Relaxed structures: Fm-3m CsH(100) on Immm RbO(001)

6 cells of CsH(100) on 5 of RbO(001), with [01-3] along [2-10]; the film is strained by +3.7% and −0.7% in the plane and +0.1% along its normal. The learned potential PET-MAD placed the film on the substrate, for up to three pairs of terminations. DFT then relaxed up to 6 Å on each side of the interface, with the rest of the substrate held and the rest of the film rigid, and the same atoms of each slab alone.

The interface (36 Cs, 36 H, 60 O and 60 Rb atoms), relaxed in r2SCAN+rVV10:
192
Lattice="-8.2801 5.951 0 -4.14 -11.9021 0 0 0 53.76" pbc="T T F"
Rb -8.29 -5.961 7.302
Rb -4.15 -5.961 7.302
Rb -8.29 -0.01 7.302
Rb -4.15 -0.01 7.302
Rb -0.01 -0.01 7.302
O -10.36 -6.709 8.883
O -6.22 -6.709 8.883
O -10.358 -5.198 8.879
O -6.218 -5.198 8.879
O -2.078 -5.198 8.879
O -10.36 -0.758 8.883
O -6.22 -0.758 8.883
O -2.079 -0.758 8.883
O -6.218 0.753 8.879
O -2.078 0.753 8.879
Rb -6.211 -8.929 10.502
Rb -10.351 -2.978 10.502
Rb -6.211 -2.978 10.502
Rb -2.071 -2.978 10.502
Rb -6.211 2.973 10.502
Rb -8.285 -5.951 10.611
Rb -4.145 -5.951 10.611
Rb -8.285 0 10.611
Rb -4.145 0 10.611
Rb -0.005 0 10.611
O -4.144 -9.683 12.306
O -8.281 -8.178 12.304
O -4.141 -8.178 12.304
O -8.284 -3.732 12.306
O -4.144 -3.732 12.306
O -8.281 -2.227 12.304
O -4.141 -2.227 12.304
O -8.284 2.219 12.306
O -4.144 2.219 12.306
O -8.281 3.724 12.304
Rb -6.21 -8.927 14.015
Rb -10.35 -2.975 14.015
Rb -6.21 -2.976 14.015
Rb -2.07 -2.975 14.015
Rb -6.21 2.975 14.015
Rb -8.28 -5.951 14.079
Rb -4.14 -5.951 14.079
Rb -8.28 0 14.079
Rb -4.14 0 14.079
Rb 0 0 14.079
O -10.35 -6.709 15.803
O -6.21 -6.709 15.803
O -10.35 -5.193 15.803
O -6.21 -5.193 15.803
O -2.07 -5.193 15.803
O -10.35 -0.758 15.803
O -6.21 -0.758 15.803
O -2.07 -0.758 15.803
O -6.21 0.758 15.803
O -2.07 0.758 15.803
Rb -8.28 -5.951 17.527
Rb -4.14 -5.951 17.527
Rb -8.28 0 17.527
Rb -4.14 0 17.527
Rb 0 0 17.527
Rb -6.21 -8.927 17.591
Rb -10.35 -2.975 17.591
Rb -6.21 -2.976 17.591
Rb -2.07 -2.975 17.591
Rb -6.21 2.975 17.591
O -4.14 -9.684 19.315
O -8.28 -8.169 19.315
O -4.14 -8.169 19.315
O -8.28 -3.733 19.315
O -4.14 -3.733 19.315
O -8.28 -2.218 19.315
O -4.14 -2.218 19.315
O -8.28 2.218 19.315
O -4.14 2.218 19.315
O -8.28 3.733 19.315
Rb -6.21 -8.927 21.04
Rb -10.35 -2.975 21.04
Rb -6.21 -2.976 21.04
Rb -2.07 -2.975 21.04
Rb -6.21 2.975 21.04
Rb -8.28 -5.951 21.104
Rb -4.14 -5.951 21.104
Rb -8.28 0 21.104
Rb -4.14 0 21.104
Rb 0 0 21.104
O -10.357 -6.733 22.842
O -6.214 -6.717 22.811
O -10.357 -5.234 22.847
O -6.216 -5.218 22.805
O -2.063 -5.194 22.812
O -2.07 -0.751 22.841
O -10.342 -0.742 22.799
O -6.198 -0.722 22.84
O -2.064 0.748 22.845
O -6.199 0.777 22.843
Rb -10.324 -2.977 24.422
Rb -6.21 -2.983 24.418
Rb -6.209 -8.934 24.5
Rb -2.046 -2.979 24.492
Rb -8.264 -5.965 24.625
Rb -4.135 -5.958 24.599
Rb -8.288 -0.001 24.621
Rb -6.201 2.972 24.554
Rb -4.123 0.018 24.669
Rb -8.289 5.922 24.675
O -4.109 -9.656 26.188
O -4.021 -8.159 26.205
O -4.231 -3.756 26.195
O -8.225 -3.73 26.191
O -4.143 -2.258 26.177
O -8.295 -2.232 26.198
O -8.265 -8.131 26.339
O -8.284 2.159 26.322
O -4.063 2.269 26.391
O -8.334 3.66 26.388
Rb -10.279 -3.167 27.715
Rb -6.236 -2.803 27.718
Rb -6.058 -8.662 27.775
Rb -2.205 -3.248 27.77
Rb -6.206 2.936 27.825
Cs -9.164 -6.066 30.325
Cs -7.393 -0.08 30.339
H -8.28 -3.074 30.581
H -4.068 -10.835 30.749
H -6.239 -7.233 30.719
H -2.027 -4.902 30.725
H -4.177 -1.319 30.707
Cs -3.266 1.624 30.707
Cs -5.074 -4.253 30.811
Cs -0.824 -1.875 30.784
H -6.191 2.861 30.777
Cs -3.195 -7.902 30.877
H -9.283 -6.069 33.67
Cs -8.26 -3.099 33.738
H -7.247 -0.122 33.666
Cs -4.072 -10.987 33.834
H -3.081 -7.987 33.847
Cs -6.271 -7.135 33.83
Cs -1.99 -5.02 33.84
H -5.167 -4.173 33.816
H -0.999 -2.041 33.816
Cs -4.18 -1.17 33.808
H -3.103 1.778 33.787
Cs -6.18 2.85 33.811
H -4.126 -11.038 36.942
Cs -3.091 -8.063 36.942
H -6.196 -7.071 36.942
Cs -9.302 -6.079 36.942
H -2.056 -5.087 36.942
Cs -5.161 -4.096 36.942
H -8.267 -3.104 36.942
Cs -1.021 -2.112 36.942
H -4.126 -1.12 36.942
Cs -7.231 -0.128 36.942
Cs -3.091 1.855 36.942
H -6.196 2.847 36.942
Cs -4.126 -11.038 40.101
H -3.091 -8.063 40.101
Cs -6.196 -7.071 40.101
H -9.302 -6.079 40.101
Cs -2.056 -5.087 40.101
H -5.161 -4.096 40.101
Cs -8.267 -3.104 40.101
H -1.021 -2.112 40.101
Cs -4.126 -1.12 40.101
H -7.231 -0.128 40.101
H -3.091 1.855 40.101
Cs -6.196 2.847 40.101
H -4.134 -11.04 43.285
Cs -3.079 -8.055 43.268
H -6.204 -7.072 43.285
Cs -9.289 -6.071 43.268
H -2.064 -5.089 43.285
Cs -5.149 -4.087 43.268
H -8.274 -3.105 43.285
Cs -1.009 -2.103 43.268
H -4.134 -1.121 43.285
Cs -7.219 -0.12 43.268
Cs -3.079 1.864 43.268
H -6.204 2.846 43.285
Cs -4.126 -11.041 46.425
H -3.095 -8.069 46.355
Cs -6.196 -7.073 46.425
H -9.305 -6.086 46.355
Cs -2.056 -5.09 46.425
H -5.165 -4.102 46.355
Cs -8.266 -3.106 46.425
H -1.025 -2.118 46.355
Cs -4.126 -1.122 46.425
H -7.235 -0.135 46.355
H -3.095 1.849 46.355
Cs -6.196 2.845 46.425

The strained slab of Fm-3m CsH(100) alone (36 Cs and 36 H atoms), relaxed in r2SCAN+rVV10:
72
Lattice="-8.2801 5.951 0 -4.14 -11.9021 0 0 0 30.24" pbc="T T F"
Cs -3.086 -8.08 7.201
Cs -9.291 -6.089 7.199
Cs -5.152 -4.098 7.225
Cs -1.023 -2.13 7.205
Cs -7.23 -0.13 7.204
Cs -3.069 1.849 7.212
H -4.126 -11.059 7.294
H -6.2 -7.078 7.303
H -2.073 -5.099 7.3
H -8.263 -3.112 7.303
H -4.138 -1.115 7.307
H -6.199 2.838 7.301
H -3.09 -8.085 10.325
H -9.288 -6.1 10.334
H -1.018 -2.131 10.33
H -7.242 -0.138 10.335
H -3.08 1.837 10.35
Cs -4.101 -11.063 10.383
Cs -6.185 -7.081 10.381
Cs -2.052 -5.097 10.384
H -5.159 -4.101 10.353
Cs -8.242 -3.122 10.386
Cs -4.135 -1.126 10.389
Cs -6.17 2.826 10.382
H -4.111 -11.05 13.558
Cs -3.076 -8.074 13.558
H -6.181 -7.082 13.558
Cs -9.286 -6.09 13.558
H -2.041 -5.098 13.558
Cs -5.146 -4.107 13.558
H -8.251 -3.115 13.558
Cs -1.006 -2.123 13.558
H -4.111 -1.131 13.558
Cs -7.216 -0.139 13.558
Cs -3.076 1.844 13.558
H -6.181 2.836 13.558
Cs -4.111 -11.05 16.718
H -3.076 -8.074 16.718
Cs -6.181 -7.082 16.718
H -9.286 -6.09 16.718
Cs -2.041 -5.098 16.718
H -5.146 -4.107 16.718
Cs -8.251 -3.115 16.718
H -1.006 -2.123 16.718
Cs -4.111 -1.131 16.718
H -7.216 -0.139 16.718
H -3.076 1.844 16.718
Cs -6.181 2.836 16.718
H -4.119 -11.051 19.901
Cs -3.064 -8.066 19.884
H -6.189 -7.083 19.901
Cs -9.274 -6.082 19.884
H -2.048 -5.1 19.901
Cs -5.134 -4.098 19.884
H -8.258 -3.116 19.901
Cs -0.994 -2.115 19.884
H -4.119 -1.132 19.901
Cs -7.204 -0.131 19.884
Cs -3.064 1.853 19.884
H -6.189 2.835 19.901
Cs -4.11 -11.052 23.041
H -3.079 -8.081 22.971
Cs -6.18 -7.084 23.041
H -9.289 -6.097 22.971
Cs -2.04 -5.101 23.041
H -5.149 -4.113 22.971
Cs -8.25 -3.117 23.041
H -1.009 -2.13 22.971
Cs -4.11 -1.133 23.041
H -7.219 -0.146 22.971
H -3.079 1.838 22.971
Cs -6.18 2.834 23.041
